Relaxed point defects in Mg2ZrO4 (P4122)

Each is one defect in a periodic cell, named by the atoms that it adds and removes. Nearby atoms may have rearranged, and its site needn't be the most stable one. Unless it was free, the lattice is the bulk crystal's, which may come from another functional.

One interstitial Cu atom (CuMg32O64Zr16, charge +1), loosely relaxed in r2SCAN:
113
Lattice="6.171 6.171 -8.6752 6.171 -6.171 -8.6752 -6.171 6.171 -8.6752" pbc="T T T"
Mg 4.743 6.194 -23.86
O 6.088 4.656 -23.757
O 4.592 3.245 -21.777
Mg 6.184 4.732 -21.711
O 7.703 3.207 -21.59
O 4.583 6.105 -21.534
O 2.914 4.684 -19.654
O 6.253 4.682 -19.649
Zr 7.509 3.091 -19.472
O 2.939 1.538 -19.405
O 6.216 1.529 -19.41
O 9.09 1.56 -19.426
Mg 4.624 5.764 -19.415
O 3.026 7.673 -19.433
O 1.578 2.928 -17.378
O 7.71 2.932 -17.387
O 1.548 6.241 -17.418
O 4.634 6.299 -17.38
O 1.554 9.122 -17.424
O 10.789 0.064 -17.273
Zr 3.076 1.323 -17.305
Mg 6.166 1.338 -17.303
Zr 9.242 1.393 -17.346
Cu 4.718 4.472 -17.346
Zr 3.02 7.632 -17.28
O 4.609 -0.023 -17.214
O 4.667 2.688 -17.157
Mg 1.588 4.615 -16.252
Mg 7.695 4.608 -16.246
Mg 1.545 10.778 -16.236
O -0.05 7.738 -15.271
O 3.21 1.498 -15.191
O 6.123 1.472 -15.19
O -0.087 1.557 -15.23
O 9.422 1.558 -15.226
Zr -1.392 3.136 -15.233
Mg -1.414 6.197 -15.183
O 3.226 7.676 -15.218
Zr -1.39 9.258 -15.187
O 6.123 -1.588 -15.066
O 9.402 -1.518 -15.14
Mg 4.75 -0.057 -15.141
O 3.235 4.585 -15.06
O -0.053 4.661 -15.116
Mg 4.743 6.163 -15.091
Zr 4.779 2.97 -15.042
O 6.086 4.589 -15.044
Mg 1.541 1.546 -14.079
Mg 7.752 1.547 -14.086
Mg 1.543 7.718 -14.058
O 4.612 -2.965 -13.058
Zr 9.16 -1.442 -13.086
O 4.607 -0.093 -13.058
O -1.539 3.343 -13.137
O -1.559 6.166 -13.096
Zr 3.065 -1.428 -12.99
Mg 6.138 -1.436 -12.961
O 4.607 3.199 -12.995
Mg -0.017 4.791 -13.018
Zr 3.065 4.765 -12.973
Mg 6.158 4.759 -12.977
O 4.608 6.097 -13.03
O 7.712 -2.962 -12.92
O 1.547 -0.074 -12.936
O 7.682 -0.066 -12.94
O 1.527 3.214 -12.924
O 7.757 3.218 -12.937
O 1.533 6.101 -12.905
Mg -1.593 1.791 -12.047
Mg 4.601 1.514 -11.88
Mg -1.575 7.775 -11.892
O 2.932 -1.565 -10.896
O 6.235 -1.556 -10.894
Zr 7.573 3.088 -10.872
O -3.22 4.596 -10.924
O 0.03 4.598 -10.92
O 2.902 4.583 -10.884
O 6.239 4.608 -10.91
Zr 7.608 -3.07 -10.782
Mg 1.473 -0.007 -10.843
Mg 7.575 -0.007 -10.845
O -0.034 1.479 -10.787
O 2.91 1.54 -10.76
O 6.25 1.54 -10.756
Zr 1.358 3.065 -10.846
Mg 1.394 6.162 -10.822
O 6.246 -4.605 -10.737
Mg 4.602 -1.561 -9.761
Mg 4.6 4.606 -9.753
Mg -1.577 4.585 -9.741
Mg 6.165 -4.763 -8.667
O 1.524 0.063 -8.741
Zr 3.067 1.39 -8.655
Mg 6.148 1.406 -8.689
O 1.514 2.927 -8.748
O -4.658 6.196 -8.736
O 1.542 6.211 -8.742
O 4.61 -3.227 -8.617
O 4.61 0.065 -8.595
Mg 0.008 1.448 -8.637
O -1.564 2.931 -8.566
O 4.603 2.939 -8.604
Mg 1.542 4.597 -7.601
O -0.075 1.507 -6.567
O 3.212 1.582 -6.568
Zr -1.389 3.07 -6.464
O 3.213 -1.521 -6.442
O -2.957 4.561 -6.412
Mg 1.543 1.554 -5.405
Zr 3.075 -1.331 -4.351
O 1.514 -0.047 -4.234
Mg -1.561 1.564 -3.201
Mg 1.403 0.011 -2.148

One interstitial Cu atom (CuMg32O64Zr16, charge +3, atomic moments summing to 1.9 μB), loosely relaxed in r2SCAN:
113
Lattice="6.171 6.171 -8.6752 6.171 -6.171 -8.6752 -6.171 6.171 -8.6752" pbc="T T T"
O 6.079 4.651 -23.775
Mg 4.739 6.181 -23.846
O 4.591 3.259 -21.766
Mg 6.137 4.737 -21.721
O 7.641 3.238 -21.599
O 4.573 6.06 -21.477
O 2.831 4.647 -19.665
Zr 7.589 3.019 -19.561
O 6.225 1.544 -19.396
O 2.924 1.557 -19.439
O 9.092 1.585 -19.395
O 6.163 4.643 -19.39
O 3.044 7.615 -19.412
Mg 4.45 5.682 -19.347
O 1.556 0.07 -17.408
O 7.708 0.089 -17.393
Zr 3.072 1.403 -17.376
O 1.545 2.937 -17.403
O 7.575 3.082 -17.384
Cu 5.853 4.499 -17.419
O 4.672 6.127 -17.362
O 1.543 6.224 -17.423
O 1.581 9.087 -17.412
O 10.773 0.08 -17.261
Mg 0.003 1.419 -17.334
Mg 6.157 1.385 -17.306
Zr 9.268 1.386 -17.289
Zr 3.015 7.597 -17.275
O 4.606 0.062 -17.241
O 4.689 2.935 -17.203
Mg 1.614 4.607 -16.261
Mg 1.549 10.788 -16.252
O 6.076 4.594 -15.406
O -0.055 7.735 -15.27
Mg 4.741 -0.043 -15.181
O -0.08 1.53 -15.225
O 6.092 1.521 -15.217
O 3.21 1.551 -15.239
O 9.406 1.586 -15.21
Zr -1.328 3.135 -15.178
Mg -1.381 6.191 -15.152
O 3.225 7.659 -15.223
Zr -1.4 9.251 -15.171
O 3.205 -1.589 -15.096
O 6.095 -1.574 -15.083
O 9.397 -1.511 -15.144
O 3.256 4.598 -15.057
O -0.002 4.655 -15.082
Mg 4.718 6.155 -15.131
Zr 4.7 2.976 -15.034
Mg 1.539 1.543 -14.072
Mg 7.717 1.565 -14.078
Mg 1.535 7.716 -14.079
O 4.558 -2.955 -13.058
Zr 9.118 -1.448 -13.099
O 4.574 -0.046 -13.083
O -1.509 3.318 -13.09
O 4.654 6.084 -13.06
O -1.521 6.174 -13.055
Zr 3.06 -1.385 -13.015
Mg 6.107 -1.409 -12.984
O 7.656 -0.057 -12.951
O 4.675 3.246 -13.012
Mg 0.012 4.798 -12.987
Zr 3.068 4.791 -12.962
O 7.67 -2.964 -12.945
O 1.485 -0.084 -12.904
O 1.573 3.215 -12.918
O 7.74 3.25 -12.938
Zr -3.038 4.845 -12.947
Mg 6.168 4.754 -12.89
O 1.559 6.132 -12.874
Mg -1.553 1.746 -12.006
Mg 4.609 1.542 -11.869
Mg -1.567 7.796 -11.89
O 2.893 -1.565 -10.909
O 6.177 -1.555 -10.923
Zr 7.588 3.071 -10.859
O -3.206 4.588 -10.88
O 0.048 4.599 -10.892
O 2.922 4.595 -10.874
Zr 7.539 -3.071 -10.817
Mg 1.457 -0.001 -10.835
Mg 7.536 -0.026 -10.846
O 0.001 1.487 -10.752
Zr 1.376 3.063 -10.838
O 6.258 4.594 -10.849
Mg 1.391 6.146 -10.784
O 6.217 -4.634 -10.732
O 2.915 1.523 -10.741
O 6.251 1.541 -10.745
Mg 4.578 -1.557 -9.763
Mg -1.558 4.599 -9.705
Mg 4.596 4.593 -9.73
O 1.472 -0.011 -8.718
Mg 6.144 1.386 -8.678
O 1.521 2.917 -8.734
O 4.564 -3.201 -8.576
O 4.584 0.047 -8.574
Zr 3.072 1.4 -8.643
Mg -0.004 1.463 -8.638
O -1.57 2.897 -8.567
O 4.582 2.911 -8.598
Mg 1.53 4.607 -7.599
Mg 1.798 -1.532 -7.457
O -0.09 1.5 -6.573
O 3.204 1.567 -6.56
Zr -1.398 3.064 -6.459
O 3.333 -1.501 -6.359
Mg 1.529 1.542 -5.405
O 1.519 -0.081 -4.251
Mg -1.557 1.556 -3.221
Mg 1.403 0.006 -2.136

One interstitial Cu atom (CuMg32O64Zr16, charge -1), loosely relaxed in r2SCAN:
113
Lattice="6.171 6.171 -8.6752 6.171 -6.171 -8.6752 -6.171 6.171 -8.6752" pbc="T T T"
O 6.122 4.63 -23.781
Mg 4.758 6.174 -23.834
O 4.607 3.242 -21.785
O 4.615 6.103 -21.762
Mg 6.166 4.75 -21.675
O 7.675 3.236 -21.546
Mg 4.609 7.711 -20.606
O 2.895 4.623 -19.621
O 6.169 4.676 -19.593
O 3.002 1.584 -19.466
O 9.137 1.605 -19.407
Zr 7.426 3.1 -19.376
O 2.951 7.739 -19.427
Mg 4.541 4.613 -18.389
O 1.334 2.836 -17.492
O 1.548 0.092 -17.447
Zr 3.121 1.495 -17.363
O 8.075 3.155 -17.351
O 1.535 6.196 -17.44
O 1.562 9.122 -17.428
Zr 9.263 1.409 -17.301
Zr 3.059 7.523 -17.303
Mg -0.002 7.555 -17.346
O 10.796 0.053 -17.249
O 4.621 6.254 -17.241
Cu 6.317 2.355 -16.963
O 3.627 3.527 -17.044
Mg 1.765 4.483 -16.37
Zr 4.668 3.135 -15.261
O -0.057 7.717 -15.26
Mg 4.737 0.048 -15.165
O -0.051 1.517 -15.213
O 3.215 1.517 -15.23
O 9.41 1.546 -15.22
Zr -1.32 3.091 -15.192
Mg -1.38 6.153 -15.2
O 3.205 7.741 -15.22
Zr -1.378 9.271 -15.194
O 3.185 -1.605 -15.052
O 6.092 -1.517 -15.108
O 9.403 -1.548 -15.12
O 0.008 4.603 -15.132
O 6.087 4.653 -15.097
Mg 4.733 6.202 -15.121
O 6.09 1.597 -15.032
O 3.206 4.756 -14.967
Mg 1.562 1.551 -14.054
Mg 7.748 1.569 -14.046
Mg 1.543 7.736 -14.044
O 4.608 -2.948 -13.064
O 4.585 -0.089 -13.06
O -1.522 3.235 -13.059
O 4.597 3.21 -13.079
O -1.529 6.092 -13.13
O 7.711 -2.939 -12.971
Zr 3.042 -1.434 -12.953
Mg 6.144 -1.397 -13.009
Zr 9.237 -1.402 -13.009
Zr 3.147 4.727 -12.98
Mg 6.183 4.74 -13.025
Mg 0.037 4.79 -13.029
O 1.6 6.076 -12.956
O 4.648 6.11 -13.028
O 1.526 -0.052 -12.898
O 7.707 -0.061 -12.914
O 1.519 3.24 -12.866
O 7.738 3.232 -12.934
Mg -1.574 7.74 -12.043
Mg 4.595 1.544 -11.947
O 0.158 7.556 -11.107
O -3.284 4.59 -10.951
Mg 1.706 6.242 -10.991
O 6.191 -1.565 -10.931
O 2.888 -1.539 -10.878
O 2.951 4.628 -10.855
O 6.223 4.605 -10.926
Zr 7.518 -3.11 -10.848
Mg 1.393 0.027 -10.831
Mg 7.569 -0.031 -10.836
O 6.211 1.516 -10.759
O 2.914 1.606 -10.759
Zr 1.359 3.141 -10.78
Zr 7.535 3.056 -10.849
O 0.037 1.598 -10.734
O 0.009 4.743 -10.741
Mg -1.772 4.345 -9.773
Mg 4.569 -1.602 -9.737
Mg 4.63 4.618 -9.738
Mg -0.263 6.511 -9.495
O 1.558 6.198 -8.808
Mg 6.165 -4.804 -8.693
O 1.528 0.11 -8.738
Zr 3.089 1.409 -8.676
O 1.549 2.957 -8.705
O 4.662 -3.273 -8.584
O 4.609 0.052 -8.598
Mg -0.023 1.42 -8.632
O -1.561 2.86 -8.564
O 4.629 2.941 -8.609
O -1.824 5.924 -8.602
Mg 1.566 4.611 -7.558
Mg -4.58 4.66 -7.603
Mg 1.586 -1.435 -7.507
O 3.23 1.564 -6.579
O -0.077 1.561 -6.549
Zr -1.426 3.111 -6.48
O 3.276 -1.543 -6.428
Mg 1.552 1.567 -5.42
Zr 3.098 -1.411 -4.356
O 1.571 -0.067 -4.277
Mg -1.566 1.571 -3.242
Mg 1.433 -0.021 -2.158
O 0.063 1.49 -2.157

One interstitial Cu atom (CuMg32O64Zr16, charge -3), loosely relaxed in r2SCAN:
113
Lattice="6.171 6.171 -8.6752 6.171 -6.171 -8.6752 -6.171 6.171 -8.6752" pbc="T T T"
O 6.116 4.655 -23.793
Mg 4.741 6.231 -23.809
O 4.613 3.237 -21.783
O 4.592 6.09 -21.768
O 7.688 3.231 -21.588
Mg 6.117 4.758 -21.649
Mg 4.595 7.729 -20.66
O 2.918 4.8 -19.679
O 6.23 1.51 -19.467
O 3.032 1.614 -19.462
Zr 7.505 3.079 -19.459
O 6.15 4.59 -19.544
O 2.936 7.795 -19.454
O 9.096 1.541 -19.439
Zr 1.379 3.148 -19.243
Mg 4.361 4.489 -18.296
O 2.6 3.602 -17.537
O 7.628 2.882 -17.399
O 1.508 6.333 -17.441
Zr 3.083 7.574 -17.378
O 1.542 9.112 -17.408
Mg 6.145 1.341 -17.32
Zr 9.231 1.407 -17.304
Zr 3.036 1.521 -17.332
O 4.618 0.041 -17.224
O 4.871 2.859 -17.184
O 4.597 6.226 -17.238
Cu 0.597 2.584 -16.893
Mg 7.722 4.57 -16.282
Mg 1.562 4.754 -16.235
Zr -1.27 3.186 -15.357
Mg 4.708 -0.003 -15.178
O 6.111 1.505 -15.159
O 9.414 1.543 -15.244
O 3.218 1.572 -15.192
Zr 4.811 3.06 -15.169
Mg 4.736 6.159 -15.164
O 3.189 7.736 -15.249
O -0.076 7.782 -15.249
Zr -1.421 9.324 -15.191
O 3.21 -1.572 -15.057
O 6.08 -1.563 -15.08
O 9.378 -1.55 -15.148
O -0.077 1.533 -15.065
O 6.12 4.631 -15.071
Mg -1.436 6.252 -15.128
O 3.253 4.654 -15.044
O -0.053 4.833 -14.958
Mg 7.757 1.562 -14.086
Mg 1.53 7.739 -14.067
Mg 1.567 1.558 -14.036
O 4.565 -2.951 -13.073
O 4.583 -0.067 -13.069
O -1.517 3.244 -13.107
O -1.598 6.138 -13.058
O 4.605 6.117 -13.088
Mg 6.162 -1.452 -12.974
Zr 3.057 -1.402 -12.953
Zr 9.169 -1.43 -12.996
O 7.673 -0.037 -12.967
O 4.618 3.25 -13.019
Mg -0.038 4.794 -12.971
Zr 3.075 4.772 -13.006
Mg 6.17 4.804 -12.989
O 7.702 -2.923 -12.937
O 1.511 -0.069 -12.881
O 1.557 3.225 -12.902
O 7.698 3.228 -12.924
O 1.547 6.125 -12.893
Mg 4.608 1.558 -11.922
Mg 4.594 7.734 -11.942
Mg -1.552 7.758 -11.939
O 6.176 -1.463 -10.959
O -3.179 4.588 -10.997
Mg -4.435 6.263 -11.032
O 2.89 -1.539 -10.883
Mg 7.554 0.049 -10.886
O 0.038 4.627 -10.899
O 2.892 4.597 -10.893
O 6.209 4.71 -10.855
Mg 1.346 -0.029 -10.812
O 2.924 1.56 -10.752
O 6.221 1.62 -10.765
Zr 1.347 3.08 -10.83
Zr 7.564 3.176 -10.806
Mg 1.425 6.172 -10.817
O 0.02 1.534 -10.749
Mg 4.509 4.499 -9.791
Mg 4.65 -1.535 -9.733
Mg -1.609 4.664 -9.733
Mg 6.216 -5.593 -9.261
O -4.406 5.929 -8.91
O 1.508 0.048 -8.743
Mg -0.032 1.402 -8.653
Zr 3.054 1.375 -8.652
Mg 6.153 1.46 -8.672
O 1.521 2.933 -8.73
O 1.502 6.206 -8.746
O 4.131 -3.058 -8.633
O 4.62 0.103 -8.58
O 4.591 2.921 -8.615
O -1.571 2.959 -8.587
O 4.541 6.106 -8.621
Mg -4.558 4.563 -7.56
Mg 1.523 4.613 -7.577
O -0.085 1.543 -6.567
O 3.201 1.593 -6.573
O 3.226 -1.483 -6.487
Zr -1.425 3.085 -6.485
Mg 1.535 1.583 -5.363
Zr 3.124 -1.494 -4.44
O 1.593 -0.105 -4.337
O 0.127 1.431 -2.354

One interstitial Cu atom (CuMg32O64Zr16, charge -2, atomic moments summing to 0.7 μB), loosely relaxed in r2SCAN:
113
Lattice="6.171 6.171 -8.6752 6.171 -6.171 -8.6752 -6.171 6.171 -8.6752" pbc="T T T"
Mg 4.664 6.153 -23.866
O 6.052 4.594 -23.752
O 4.539 3.196 -21.738
O 4.557 6.076 -21.748
O 7.658 3.197 -21.594
Mg 6.122 4.704 -21.633
Mg 4.591 7.7 -20.602
O 2.858 4.591 -19.567
O 6.168 4.657 -19.596
O 9.163 1.565 -19.476
O 2.912 7.698 -19.443
Zr 7.576 3.097 -19.314
Mg 4.578 4.584 -18.437
Mg 6.109 1.057 -17.552
O 1.413 2.855 -17.408
O 8.628 3.685 -17.449
O 1.514 6.192 -17.423
Zr 3.061 7.522 -17.35
O 1.517 9.067 -17.416
O 4.527 -0.029 -17.269
Zr 2.964 1.336 -17.336
Zr 9.145 1.556 -17.33
O 4.127 3.005 -17.327
O 4.621 6.228 -17.291
Mg -0.014 7.559 -17.326
O 10.7 0.062 -17.244
Cu 6.843 3.201 -16.736
Mg 1.568 4.542 -16.282
Mg 1.49 10.735 -16.262
O 3.175 1.478 -15.254
Zr 4.792 2.991 -15.327
O 3.2 7.692 -15.264
O -0.086 1.475 -15.189
O 9.36 1.589 -15.184
Zr -1.359 3.043 -15.167
O 6.227 4.618 -15.162
Mg 4.78 6.121 -15.221
Mg -1.394 6.158 -15.155
O -0.084 7.709 -15.246
O 9.346 -1.594 -15.071
Mg 4.653 -0.068 -15.146
O -0.027 4.608 -15.078
O 3.252 4.613 -15.149
Zr -1.441 9.238 -15.14
O 5.99 1.38 -15.011
Mg 1.54 1.523 -14.082
Mg 7.693 1.529 -14.053
Mg 1.538 7.722 -14.055
O 4.574 -2.996 -13.109
O 4.542 -0.142 -13.09
O 4.653 3.218 -13.141
Zr 3.136 4.716 -13.078
Mg 6.193 4.689 -13.067
O -1.525 6.12 -13.051
O 4.663 6.075 -13.145
Zr 2.97 -1.474 -13.016
Mg 6.086 -1.445 -12.987
Zr 9.19 -1.418 -12.97
O 1.478 -0.08 -12.954
O -1.53 3.217 -13.028
O 1.561 3.213 -12.966
Mg 0.03 4.777 -13.016
O 1.595 6.076 -12.965
O 7.654 -2.963 -12.916
O 7.65 -0.096 -12.886
O 7.748 3.207 -12.915
Zr -3.029 4.756 -12.939
Mg 4.607 1.521 -12.019
Mg 4.585 7.684 -11.964
Mg -1.589 7.727 -11.887
O 2.911 -1.451 -11.009
O 2.961 4.605 -10.966
O 6.122 -1.593 -10.876
Mg 1.381 0.001 -10.869
Zr 1.384 3.121 -10.874
O -3.256 4.581 -10.866
O 0.055 4.645 -10.927
O 6.201 4.594 -10.945
Mg 1.528 6.204 -10.901
Zr 7.46 -3.112 -10.798
Mg 7.501 -0.051 -10.817
O 6.184 1.519 -10.76
O 0.048 1.578 -10.789
O 2.956 1.606 -10.824
Zr 7.519 3.055 -10.837
O 0.052 7.642 -10.84
O -3.307 7.665 -10.778
Mg -1.581 4.546 -9.766
Mg 4.573 4.674 -9.755
Mg 4.376 -1.656 -9.643
O 1.54 0.231 -8.805
Zr 3.124 1.488 -8.759
O 1.557 2.993 -8.781
O 1.574 6.139 -8.782
O -4.751 6.153 -8.77
Mg 6.078 -4.84 -8.675
Mg -0.019 1.463 -8.708
O 4.578 0.064 -8.57
O -1.574 2.902 -8.618
O 4.625 2.984 -8.587
O 4.787 -3.306 -8.532
Mg 1.551 4.605 -7.579
Mg 1.853 -1.069 -7.428
O -0.061 1.522 -6.604
O 3.174 1.53 -6.602
Zr -1.428 3.053 -6.502
O -2.993 4.548 -6.479
O -0.095 4.578 -6.435
O 3.362 -1.495 -6.316
Mg 1.533 1.57 -5.39
O 1.56 -0.103 -4.288
Mg 1.368 -0.026 -2.19
O 0.016 1.481 -2.133

One interstitial Cu atom (CuMg32O64Zr16, atomic moments summing to 0.8 μB), loosely relaxed in r2SCAN:
113
Lattice="6.171 6.171 -8.6752 6.171 -6.171 -8.6752 -6.171 6.171 -8.6752" pbc="T T T"
Mg 4.732 6.198 -23.845
O 6.069 4.669 -23.736
O 4.586 3.227 -21.779
Mg 6.175 4.735 -21.705
O 7.696 3.216 -21.585
O 4.596 6.086 -21.585
O 2.911 4.649 -19.666
O 6.23 4.699 -19.647
Zr 7.489 3.11 -19.472
O 3.124 7.534 -19.537
O 2.939 1.529 -19.402
O 6.212 1.534 -19.411
O 9.082 1.569 -19.424
Mg 4.572 5.808 -19.395
O 1.512 0.043 -17.393
O 1.578 2.933 -17.384
O 7.71 2.934 -17.389
Cu 4.708 4.477 -17.353
O 1.544 6.248 -17.436
O 4.645 6.3 -17.359
Zr 2.983 7.699 -17.37
O 10.787 0.063 -17.267
Zr 3.079 1.331 -17.304
Mg 6.169 1.342 -17.298
Zr 9.245 1.386 -17.345
O 1.422 9.174 -17.293
O 4.616 -0.012 -17.213
O 4.672 2.691 -17.157
Mg 1.597 4.639 -16.271
Mg 7.689 4.611 -16.241
Mg 1.522 10.806 -16.204
O 3.214 1.503 -15.191
O 6.128 1.477 -15.187
O -0.087 1.563 -15.229
O 9.421 1.563 -15.229
Zr -1.389 3.147 -15.24
Mg -1.429 6.195 -15.166
O -0.075 7.719 -15.242
O 3.232 7.706 -15.207
Zr -1.383 9.258 -15.193
O 3.209 -1.58 -15.074
O 6.105 -1.591 -15.069
O 9.391 -1.529 -15.145
Mg 4.752 -0.056 -15.136
O 3.228 4.58 -15.061
O -0.047 4.664 -15.127
Mg 4.721 6.177 -15.129
Zr 4.788 2.984 -15.043
O 6.086 4.594 -15.036
Mg 1.547 1.554 -14.079
Mg 7.757 1.557 -14.064
Mg 1.556 7.728 -14.08
Zr 9.163 -1.452 -13.088
O -1.52 3.341 -13.15
O -1.563 6.146 -13.09
O 4.602 -2.96 -13.05
Mg 6.134 -1.45 -12.977
Zr 3.068 -1.42 -12.983
O 4.61 -0.087 -13.046
O 7.676 -0.087 -12.959
O 4.597 3.193 -12.999
O 7.769 3.232 -12.954
Mg -0.014 4.796 -13.022
Zr 3.076 4.776 -12.98
O 4.617 6.096 -13.037
O 7.708 -2.976 -12.927
O 1.545 -0.067 -12.935
O 1.532 3.219 -12.926
Mg 6.174 4.723 -12.936
O 1.54 6.109 -12.91
Mg -1.542 1.762 -12.104
Mg 4.631 1.524 -11.864
Mg 4.606 7.731 -11.881
Mg -1.581 7.756 -11.902
O 2.921 -1.56 -10.886
O 6.23 -1.572 -10.903
Mg 7.583 -0.028 -10.854
O -3.185 4.595 -10.909
O 0.05 4.61 -10.922
O 2.916 4.588 -10.886
O 6.257 4.596 -10.898
Zr 7.603 -3.087 -10.792
Mg 1.464 0.004 -10.844
O -0.012 1.491 -10.802
O 2.92 1.54 -10.758
Zr 7.665 3.029 -10.79
Zr 1.375 3.071 -10.846
Mg 1.402 6.174 -10.832
O 6.239 -4.616 -10.736
O 6.272 1.521 -10.748
Mg 4.603 -1.555 -9.764
Mg 4.64 4.595 -9.758
Mg -1.55 4.6 -9.741
Mg 6.162 -4.761 -8.665
O 1.519 0.061 -8.742
Mg 6.149 1.416 -8.674
O 1.509 2.928 -8.75
O 1.541 6.212 -8.743
O 4.61 -3.226 -8.625
O 4.605 0.063 -8.59
Zr 3.061 1.387 -8.649
Mg -0.007 1.451 -8.644
O 4.575 2.934 -8.6
O -1.555 2.954 -8.58
Mg 1.526 4.594 -7.594
O -0.076 1.519 -6.569
O 3.203 1.579 -6.565
Zr -1.427 3.053 -6.473
O 3.215 -1.523 -6.449
Mg 1.534 1.542 -5.406
Zr 3.053 -1.366 -4.339
O 1.523 -0.048 -4.227
Mg 1.39 -0.026 -2.133

One interstitial Cu atom (CuMg32O64Zr16, charge +2, atomic moments summing to 1 μB), loosely relaxed in r2SCAN:
113
Lattice="6.171 6.171 -8.6752 6.171 -6.171 -8.6752 -6.171 6.171 -8.6752" pbc="T T T"
Mg 4.75 6.181 -23.857
O 6.09 4.654 -23.741
O 4.595 3.257 -21.753
Mg 6.14 4.727 -21.684
O 7.645 3.236 -21.552
O 4.581 6.073 -21.464
O 2.85 4.666 -19.647
Zr 7.567 3.04 -19.475
O 2.928 1.544 -19.436
O 6.23 1.528 -19.389
O 9.094 1.563 -19.417
O 6.137 4.643 -19.355
O 3.044 7.644 -19.425
Mg 4.457 5.757 -19.346
O 7.721 0.045 -17.401
Zr 3.098 1.368 -17.363
O 1.568 2.927 -17.398
O 7.733 2.948 -17.372
Cu 5.574 4.493 -17.416
O 1.546 6.247 -17.421
O 4.647 6.264 -17.358
O 1.569 9.12 -17.425
O 10.802 0.062 -17.261
Mg 6.169 1.337 -17.287
Mg 0.011 1.401 -17.337
Zr 9.26 1.377 -17.31
Zr 3.025 7.628 -17.272
O 4.612 0.005 -17.223
O 4.69 2.796 -17.19
Mg 1.602 4.614 -16.273
Mg 1.544 10.794 -16.242
O 6.026 4.588 -15.43
O -0.048 7.742 -15.261
Mg 4.728 -0.055 -15.155
O -0.074 1.536 -15.218
O 3.2 1.518 -15.218
O 6.098 1.494 -15.196
O 9.433 1.559 -15.21
Zr -1.345 3.13 -15.202
Mg -1.387 6.193 -15.169
O 3.212 7.685 -15.212
Zr -1.392 9.258 -15.169
O 3.19 -1.591 -15.065
O 6.102 -1.573 -15.058
O 9.404 -1.512 -15.128
Zr 4.707 2.956 -15.066
O 3.245 4.59 -15.08
O -0.017 4.657 -15.098
Mg 4.712 6.168 -15.15
Mg 1.536 1.528 -14.06
Mg 7.736 1.557 -14.09
Mg 1.533 7.736 -14.052
Zr 9.135 -1.442 -13.083
O 4.572 -0.061 -13.059
O -1.523 3.331 -13.112
O 4.639 6.084 -13.079
O -1.537 6.172 -13.076
O 4.566 -2.953 -13.041
Zr 3.047 -1.403 -12.979
Mg 6.114 -1.411 -12.968
O 4.66 3.239 -13.03
O 7.729 3.247 -12.955
Zr -3.064 4.843 -12.999
Mg 0 4.796 -13.001
Zr 3.063 4.782 -12.984
O 7.688 -2.961 -12.935
O 1.486 -0.087 -12.873
O 7.665 -0.055 -12.941
O 1.564 3.212 -12.927
Mg 6.154 4.749 -12.924
O 1.551 6.121 -12.893
Mg -1.548 1.771 -12.021
Mg 4.61 1.547 -11.878
Mg 4.613 7.718 -11.896
Mg -1.561 7.785 -11.885
O 2.897 -1.558 -10.874
O 6.193 -1.553 -10.908
Zr 7.591 3.079 -10.865
O -3.208 4.593 -10.918
O 0.049 4.603 -10.912
O 2.933 4.596 -10.894
O 6.254 4.597 -10.886
Zr 7.56 -3.071 -10.804
Mg 1.449 0.001 -10.8
Mg 7.542 -0.016 -10.838
O 0 1.506 -10.757
O 6.252 1.548 -10.753
Zr 1.386 3.075 -10.841
Mg 1.407 6.15 -10.803
O 6.23 -4.629 -10.743
O 2.925 1.545 -10.748
Mg 4.591 -1.558 -9.746
Mg -1.562 4.593 -9.73
Mg 4.611 4.603 -9.738
O 1.526 0.058 -8.718
Mg 6.151 1.415 -8.679
O 1.528 2.939 -8.739
O -4.62 6.219 -8.742
O 4.61 -3.226 -8.591
O 4.608 0.064 -8.579
Zr 3.08 1.408 -8.644
Mg 0.005 1.48 -8.631
O -1.57 2.943 -8.55
O 4.609 2.938 -8.59
Mg 1.724 -1.558 -7.557
Mg 1.536 4.601 -7.582
O -0.091 1.52 -6.562
O 3.214 1.584 -6.557
Zr -1.404 3.077 -6.45
O 3.284 -1.514 -6.41
Mg 1.534 1.549 -5.41
O 1.505 -0.077 -4.266
Mg 1.405 0.003 -2.147
